Relaxed surfaces of NaKGa2Ti4O12 (C2/c)

Miller indices refer to the conventional cell with roughly a = 15.7 Å, b = 8.9 Å, c = 7.4 Å, beta = 103.7°. A slab's termination, or an adsorbate's site, needn't be the most stable one. Unless it was free, the lattice is the bulk crystal's, which may come from another functional.

A (100) slab (8 Ga, 4 K, 4 Na, 48 O and 16 Ti atoms), relaxed in r2SCAN+rVV10:
80
Lattice="7.4041 0 0 0 8.8979 0 0 0 30.8932" pbc="T T F"
K 1.845 6.026 7.987
Na 5.553 0.101 8.607
O 3.805 1.496 9.435
O 7.305 1.505 9.41
O 0.068 4.509 9.416
O 3.638 4.494 9.413
O 3.75 7.391 9.41
O 7.363 7.399 9.431
Ti 0.002 2.963 10.454
Ti 3.703 2.961 10.473
Ti 3.732 5.952 10.543
Ga 0.045 0.014 10.595
Ga 3.663 0.001 10.599
Ti 7.383 5.957 10.564
O 1.853 0.01 11.138
O 1.851 2.921 11.052
O 5.559 2.995 11.084
O 1.858 6.012 11.059
O 5.554 5.954 11.124
O 5.558 8.895 11.109
O 0.003 1.508 12.096
O 0.019 4.478 12.096
O 3.69 4.457 12.092
O 3.706 7.434 12.125
O 3.705 1.528 12.155
O 0.003 7.408 12.185
Ti 1.837 1.524 12.675
Ti 5.572 1.522 12.661
Ga 1.855 4.462 12.687
Ga 5.556 4.457 12.682
Ti 1.871 7.42 12.7
Ti 5.54 7.432 12.704
O 1.853 0.025 13.789
O 5.558 0.034 13.787
O 1.797 2.931 13.81
O 5.613 2.925 13.807
O 1.915 5.997 13.814
O 5.497 5.999 13.813
K 3.711 1.514 15.434
Na 7.403 3.099 15.443
Na 3.715 5.799 15.451
K 0.003 7.383 15.46
O 1.799 2.901 17.079
O 5.621 2.899 17.08
O 1.917 5.967 17.083
O 5.505 5.973 17.087
O 1.861 8.872 17.104
O 5.56 8.864 17.106
Ti 1.843 1.477 18.193
Ti 5.578 1.466 18.189
Ga 1.859 4.436 18.206
Ga 5.562 4.441 18.211
Ti 1.877 7.374 18.218
Ti 5.546 7.376 18.233
O 3.711 1.49 18.709
O 0.009 7.37 18.738
O 0.008 1.464 18.769
O 0.024 4.441 18.801
O 3.695 4.42 18.797
O 3.711 7.39 18.797
O 5.56 0.003 19.784
O 1.856 2.886 19.834
O 5.564 2.944 19.769
O 5.559 5.903 19.809
O 1.863 5.977 19.841
O 1.861 8.888 19.755
Ga 0.051 -0.001 20.295
Ti 3.734 2.941 20.329
Ga 3.669 8.884 20.298
Ti 7.386 2.946 20.35
Ti 0.01 5.937 20.42
Ti 3.712 5.935 20.439
O 3.755 1.499 21.462
O 7.368 1.507 21.484
O 0.076 4.404 21.48
O 3.646 4.389 21.477
O 3.813 7.393 21.483
O 7.313 7.402 21.458
Na 5.565 8.797 22.286
K 1.869 2.872 22.906

A (110) slab (8 Ga, 4 K, 4 Na, 48 O and 16 Ti atoms), relaxed in r2SCAN+rVV10:
80
Lattice="7.4041 0 0 -1.8569 8.864 0 0 0 29.9378" pbc="T T F"
O 0.147 2.191 7.924
O 3.557 2.199 7.951
O 5.548 4.354 8.12
O 1.85 4.456 8.069
K 5.555 0.592 8.151
Ti 0.024 3.785 8.473
Ti 3.673 3.802 8.466
Na 1.85 0.783 8.604
O 3.708 6.061 8.743
O -0.012 5.972 8.827
Ga 1.842 6.242 8.846
Ga 5.555 6.222 8.841
O 1.756 8.087 9.376
O 5.641 8.088 9.385
O 3.629 3.741 10.347
O 0.071 3.691 10.353
O 1.85 5.812 10.792
O 5.546 5.796 10.771
Ti -0.016 5.328 11.106
Ti 3.71 5.362 11.131
Ti 1.838 7.962 11.19
Ti 5.559 7.976 11.193
O 3.702 7.468 11.425
O -0.006 7.428 11.507
O 3.647 0.775 11.935
O 0.058 0.778 11.954
K 1.851 2.925 12.394
O -0.046 5.07 12.88
O 3.741 5.092 12.896
O 1.858 7.328 13.279
O 5.542 7.331 13.299
Ga -0.003 6.842 13.599
Ga 3.7 6.843 13.651
Ti -0.011 0.565 13.793
Ti 3.72 0.569 13.767
Na 5.565 3.709 13.754
O 1.858 0.137 14.081
O 5.552 0.078 14.074
O 3.768 2.268 14.408
O -0.057 2.254 14.452
O 0.057 6.678 15.486
O 3.636 6.664 15.53
O 5.546 8.794 15.857
O 1.852 8.853 15.864
Ti 0.011 8.367 16.144
Na 1.839 5.223 16.184
Ti 3.684 8.363 16.171
Ga 0.003 2.09 16.339
Ga 3.704 2.089 16.287
O 1.862 1.601 16.639
O 5.546 1.604 16.659
O 3.663 3.84 17.041
O 0.046 3.862 17.058
K 5.553 6.007 17.544
O -0.058 8.154 17.984
O 3.757 8.157 18.003
O 0.006 1.504 18.431
O 3.703 1.464 18.513
Ti 1.845 0.955 18.745
Ti 5.566 0.97 18.748
Ti 0.016 3.604 18.831
Ti 3.694 3.57 18.807
O 5.554 3.12 19.146
O 1.858 3.135 19.167
O -0.071 5.24 19.584
O 3.775 5.191 19.591
O 1.763 0.843 20.553
O 5.648 0.845 20.561
Ga 1.849 2.709 21.097
Ga 5.562 2.69 21.092
O 0.012 2.96 21.111
O 3.697 2.871 21.195
Na 5.554 8.149 21.334
Ti -0.024 5.147 21.465
Ti 3.731 5.13 21.472
O 1.856 4.578 21.818
K 1.849 8.34 21.787
O 5.554 4.476 21.869
O -0.147 6.741 22.014
O 3.847 6.733 21.987

A (100) slab (12 Ga, 6 K, 6 Na, 72 O and 24 Ti atoms), relaxed in r2SCAN+rVV10 with the first 44 atoms held:
120
Lattice="7.4041 0 0 0 8.8979 0 0 0 38.5599" pbc="T T F"
K 3.708 1.529 15.447
Na 0.006 3.012 15.447
Na 3.708 5.886 15.447
K 0.006 7.369 15.447
O 1.859 0.015 17.114
O 1.796 2.909 17.09
O 5.626 2.882 17.06
O 1.924 6.016 17.06
O 5.498 5.989 17.09
O 5.561 8.883 17.114
Ti 1.844 1.499 18.235
Ti 5.579 1.476 18.212
Ga 5.561 4.428 18.158
Ga 1.859 4.47 18.158
Ti 1.877 7.422 18.212
Ti 5.546 7.399 18.235
O 3.715 1.518 18.725
O 0.013 7.38 18.725
O 0.006 1.483 18.797
O 3.71 4.439 18.758
O 0.008 4.459 18.758
O 3.708 7.415 18.797
O 1.861 0.01 19.802
O 1.856 2.931 19.835
O 5.565 2.966 19.763
O 1.863 5.932 19.763
O 5.558 5.967 19.835
O 5.563 8.888 19.802
Ti 3.727 2.95 20.325
Ti 7.395 2.973 20.347
Ti 0.025 5.948 20.325
Ti 3.693 5.925 20.347
Ga 0.01 0.021 20.402
Ga 3.712 8.877 20.402
O 3.712 4.434 21.446
O 0.01 4.464 21.446
O 3.775 1.54 21.47
O 7.349 1.567 21.499
O 3.647 7.331 21.499
O 0.073 7.358 21.47
Na 5.565 1.437 23.113
K 1.863 2.92 23.113
K 5.565 5.978 23.113
Na 1.863 7.461 23.113
K 1.844 6.027 7.988
Na 5.553 0.105 8.606
O 3.805 1.498 9.434
O 7.305 1.507 9.41
O 0.067 4.509 9.417
O 3.638 4.495 9.414
O 3.752 7.392 9.409
O 7.362 7.4 9.431
Ti 0.002 2.965 10.456
Ti 3.704 2.962 10.474
Ti 3.732 5.953 10.543
Ga 0.045 0.016 10.593
Ga 3.663 0.002 10.596
Ti 7.383 5.958 10.565
O 1.853 0.011 11.136
O 1.85 2.922 11.053
O 5.559 2.995 11.085
O 1.858 6.014 11.058
O 5.553 5.955 11.126
O 5.558 8.897 11.108
O 0.003 1.508 12.096
O 0.019 4.48 12.098
O 3.689 4.457 12.093
O 3.706 7.436 12.123
O 3.704 1.529 12.154
O 0.003 7.41 12.184
Ti 1.838 1.524 12.674
Ti 5.571 1.523 12.66
Ga 1.855 4.462 12.692
Ga 5.556 4.459 12.688
Ti 1.87 7.422 12.696
Ti 5.539 7.436 12.701
O 1.854 0.025 13.789
O 5.556 0.035 13.788
O 1.796 2.929 13.811
O 5.616 2.924 13.806
O 1.916 6.001 13.811
O 5.494 6.004 13.813
O 3.775 1.52 24.749
O 0.077 7.343 24.747
O 3.655 7.346 24.749
O 7.359 1.525 24.753
O 0.014 4.414 24.772
O 3.717 4.423 24.771
Ti -0.001 2.926 25.9
Ti 3.733 2.925 25.885
Ti 0.031 5.911 25.859
Ti 3.7 5.925 25.864
Ga 0.015 8.888 25.872
Ga 3.716 8.885 25.868
O 1.866 2.92 26.406
O 1.865 5.91 26.437
O 5.568 5.937 26.376
O 5.568 2.941 26.463
O 1.882 8.889 26.467
O 5.552 8.867 26.462
O 3.718 4.438 27.424
O 0.018 7.392 27.434
O 0.012 1.453 27.475
O 3.72 1.527 27.507
O 0.013 4.45 27.452
O 3.713 7.333 27.502
Ga 1.908 4.447 27.964
Ga 5.526 4.433 27.966
Ti 1.839 7.394 28.017
Ti 5.592 7.389 27.995
Ti 1.867 1.487 28.085
Ti 5.569 1.484 28.104
O 1.766 2.951 29.126
O 5.613 5.947 29.129
O 5.503 8.837 29.143
O 1.932 8.852 29.146
O 5.67 2.942 29.15
O 1.819 5.955 29.151
Na 0.018 4.344 29.954
K 3.726 7.32 30.572
